Relaxed structures: I4/mcm Ta2Si(101) on Cmcm AgCuS(010)

4 cells of Ta2Si(101) on 3 of AgCuS(010), with [10-1] along [001]; the film is strained by +2.0% and −4.1% in the plane and +1.1% along its normal. The learned potential PET-MAD placed the film on the substrate, for up to three pairs of terminations. DFT then relaxed up to 6 Å on each side of the interface, with the rest of the substrate held and the rest of the film rigid, and the same atoms of each slab alone.

The interface (42 Ag, 42 Cu, 42 S, 24 Si and 48 Ta atoms), relaxed in r2SCAN+rVV10:
198
Lattice="0 8.1124 0 -11.8018 0 0 0 0 48" pbc="T T F"
S -11.789 6.081 6.946
S -7.855 6.081 6.946
S -3.921 6.081 6.946
Cu -9.822 6.078 8.003
Cu -5.888 6.078 8.003
Cu -1.954 6.078 8.003
Ag -11.788 4.114 8.367
Ag -7.854 4.114 8.367
Ag -3.92 4.114 8.367
Ag -11.794 8.044 8.371
Ag -7.86 8.044 8.371
Ag -3.926 8.044 8.371
Cu -9.829 2.011 8.898
Cu -5.895 2.011 8.898
Cu -1.961 2.011 8.898
S -11.797 2.028 9.652
S -7.863 2.028 9.652
S -3.929 2.028 9.652
S -9.827 6.084 10.348
S -5.893 6.084 10.348
S -1.959 6.084 10.348
Cu -11.794 6.078 11.427
Cu -7.86 6.078 11.427
Cu -3.926 6.078 11.427
Ag -9.828 4.082 11.75
Ag -5.894 4.082 11.75
Ag -1.96 4.082 11.75
Ag -9.835 8.078 11.764
Ag -5.902 8.078 11.764
Ag -1.968 8.078 11.764
Cu -7.869 2.024 11.976
Cu -3.935 2.024 11.976
Cu -0.001 2.024 11.976
S -9.835 2.028 13.069
S -5.901 2.028 13.069
S -1.967 2.028 13.069
S -7.868 6.084 13.705
S -3.934 6.084 13.705
S 0 6.084 13.705
Cu -9.835 6.084 14.79
Cu -5.901 6.084 14.79
Cu -1.967 6.084 14.79
Ag -7.868 0 15.066
Ag -3.934 0 15.066
Ag 0 0 15.066
Ag -7.868 4.056 15.066
Ag -3.934 4.056 15.066
Ag 0 4.056 15.066
Cu -9.835 2.028 15.342
Cu -5.901 2.028 15.342
Cu -1.967 2.028 15.342
S -7.868 2.028 16.428
S -3.934 2.028 16.428
S 0 2.028 16.428
S -9.835 6.084 17.064
S -5.901 6.084 17.064
S -1.967 6.084 17.064
Cu -7.868 6.084 18.149
Cu -3.934 6.084 18.149
Cu 0 6.084 18.149
Ag -9.835 0 18.425
Ag -5.901 0 18.425
Ag -1.967 0 18.425
Ag -9.835 4.056 18.425
Ag -5.901 4.056 18.425
Ag -1.967 4.056 18.425
Cu -7.868 2.028 18.702
Cu -3.934 2.028 18.702
Cu 0 2.028 18.702
S -9.835 2.028 19.787
S -5.901 2.028 19.787
S -1.967 2.028 19.787
S -7.868 6.084 20.423
S -3.934 6.084 20.423
S 0 6.084 20.423
Cu -9.835 6.084 21.509
Cu -5.901 6.084 21.509
Cu -1.967 6.084 21.509
Ag -7.868 0 21.785
Ag -3.934 0 21.785
Ag 0 0 21.785
Ag -7.868 4.056 21.785
Ag -3.934 4.056 21.785
Ag 0 4.056 21.785
Cu -9.835 2.028 22.061
Cu -5.901 2.028 22.061
Cu -1.967 2.028 22.061
S -7.868 2.028 23.146
S -3.934 2.028 23.146
S 0 2.028 23.146
S -9.835 6.084 23.782
S -5.901 6.084 23.782
S -1.967 6.084 23.782
Cu -7.935 6.203 24.83
Cu -0.072 6.097 24.941
Ag -9.966 0.066 25.027
Ag -5.717 0.08 25.043
Ag -1.954 3.991 24.971
Cu -3.945 5.99 25.026
Ag -5.941 4.123 25.194
Cu -0.113 2.001 25.42
Cu -8.009 2.064 25.45
Cu -3.998 2.091 25.404
Ag -9.933 4.138 25.407
Ag -2.088 7.953 25.571
S -5.98 2.108 26.462
S -2.073 2.113 26.498
S -9.976 1.947 26.585
S -7.101 6.483 26.885
S -11.499 6.202 27.149
Cu -9.302 6.329 27.063
S -3.16 5.864 27.225
Cu -5.21 5.354 27.877
Ag -10.418 4.144 28.42
Ag -3.008 3.45 28.634
Cu -5.67 3.016 28.654
Ag -7.663 4.992 28.795
Cu -1.184 5.343 28.758
Cu -10.269 1.398 28.887
Ag -6.83 7.956 28.852
S -0.7 0.8 29.081
S -7.914 2.553 29.13
S -4.408 0.921 29.246
Ag -9.54 6.933 29.574
Ag -3.596 6.563 29.665
Cu -0.645 2.946 29.858
Ta -2.413 1.106 30.766
Ta -5.555 4.95 30.8
Ta -8.378 1.115 30.921
Si -4.58 2.654 30.926
Ta -11.307 5.151 30.895
Si -10.419 2.694 31.035
Si -1.517 6.641 31
Si -7.449 6.665 31.05
Ta -11.35 0.232 31.296
Ta -8.351 4.183 31.431
Ta -2.47 4.181 31.391
Ta -5.404 0.132 31.453
Ta -6.484 2.586 32.742
Ta -0.603 2.629 32.735
Ta -3.558 6.639 32.697
Ta -9.473 6.667 32.717
Si -1.513 0.144 33.002
Si -4.473 4.186 33.026
Si -7.423 0.126 33.066
Si -10.361 4.201 33.066
Ta -3.552 1.757 33.286
Ta -9.463 1.768 33.403
Ta -6.488 5.817 33.37
Ta -0.611 5.816 33.368
Ta -11.339 0.143 34.68
Ta -5.406 0.163 34.685
Ta -8.365 4.211 34.688
Ta -2.476 4.192 34.689
Si -7.436 1.765 35.017
Si -1.558 1.757 34.997
Si -10.39 5.82 35.013
Si -4.483 5.827 35.003
Ta -11.345 3.39 35.349
Ta -5.428 3.397 35.347
Ta -8.386 7.449 35.342
Ta -2.482 7.45 35.328
Ta -9.483 1.76 36.638
Ta -3.582 1.76 36.638
Ta -6.533 5.816 36.638
Ta -0.632 5.816 36.638
Si -7.449 3.366 36.985
Si -1.548 3.366 36.985
Si -10.399 7.422 36.985
Si -4.498 7.422 36.985
Ta -6.537 0.903 37.33
Ta -0.636 0.903 37.33
Ta -9.487 4.959 37.33
Ta -3.586 4.959 37.33
Ta -11.33 3.347 38.621
Ta -5.429 3.347 38.621
Ta -8.379 7.403 38.621
Ta -2.478 7.403 38.621
Si -10.417 0.931 38.917
Si -4.516 0.931 38.917
Si -7.467 4.987 38.917
Si -1.566 4.987 38.917
Ta -8.372 2.5 39.276
Ta -2.471 2.5 39.276
Ta -11.323 6.556 39.276
Ta -5.422 6.556 39.276
Ta -6.542 0.847 40.477
Ta -0.641 0.847 40.477
Ta -9.492 4.904 40.477
Ta -3.591 4.904 40.477
Ta -6.473 3.947 41.011
Ta -0.572 3.947 41.011
Ta -9.424 8.003 41.011
Ta -3.523 8.003 41.011
Si -10.34 2.4 41.103
Si -4.439 2.4 41.103
Si -7.39 6.456 41.103
Si -1.489 6.456 41.103

The strained slab of I4/mcm Ta2Si(101) alone (24 Si and 48 Ta atoms), relaxed in r2SCAN+rVV10:
72
Lattice="0 8.1124 0 -11.8018 0 0 0 0 24" pbc="T T F"
Ta -8.378 1.104 6.947
Ta -2.478 1.104 6.947
Si -10.431 2.626 6.853
Si -4.531 2.626 6.854
Ta -11.331 5.158 6.947
Ta -5.428 5.16 6.947
Si -7.481 6.682 6.854
Si -1.581 6.683 6.854
Ta -11.305 0.155 7.455
Ta -5.404 0.155 7.454
Ta -8.354 4.212 7.455
Ta -2.454 4.212 7.455
Ta -6.497 2.616 8.672
Ta -0.596 2.617 8.672
Ta -9.447 6.673 8.672
Ta -3.546 6.673 8.672
Si -7.399 0.136 9.051
Si -1.498 0.136 9.051
Si -10.35 4.192 9.051
Si -4.449 4.192 9.051
Ta -9.455 1.752 9.331
Ta -3.554 1.752 9.331
Ta -6.505 5.809 9.331
Ta -0.604 5.809 9.331
Ta -11.304 0.137 10.695
Ta -5.404 0.137 10.695
Ta -8.354 4.193 10.695
Ta -2.453 4.194 10.695
Si -7.437 1.752 10.988
Si -1.536 1.752 10.988
Si -10.387 5.808 10.988
Si -4.486 5.808 10.988
Ta -11.329 3.372 11.335
Ta -5.428 3.372 11.335
Ta -8.378 7.428 11.335
Ta -2.477 7.428 11.335
Ta -9.473 1.74 12.635
Ta -3.572 1.74 12.635
Ta -6.523 5.797 12.635
Ta -0.622 5.797 12.635
Si -7.439 3.346 12.982
Si -1.538 3.346 12.982
Si -10.389 7.403 12.982
Si -4.488 7.403 12.982
Ta -6.527 0.883 13.327
Ta -0.626 0.883 13.327
Ta -9.477 4.939 13.327
Ta -3.576 4.939 13.327
Ta -11.32 3.327 14.618
Ta -5.419 3.327 14.618
Ta -8.369 7.383 14.618
Ta -2.468 7.383 14.618
Si -10.407 0.911 14.914
Si -4.506 0.911 14.914
Si -7.457 4.968 14.914
Si -1.556 4.968 14.914
Ta -8.362 2.48 15.273
Ta -2.461 2.48 15.273
Ta -11.313 6.536 15.273
Ta -5.412 6.536 15.273
Ta -6.532 0.828 16.474
Ta -0.631 0.828 16.474
Ta -9.482 4.884 16.474
Ta -3.581 4.884 16.474
Ta -6.463 3.927 17.008
Ta -0.562 3.927 17.008
Ta -9.414 7.984 17.008
Ta -3.513 7.984 17.008
Si -10.33 2.38 17.1
Si -4.429 2.38 17.1
Si -7.38 6.436 17.1
Si -1.479 6.436 17.1
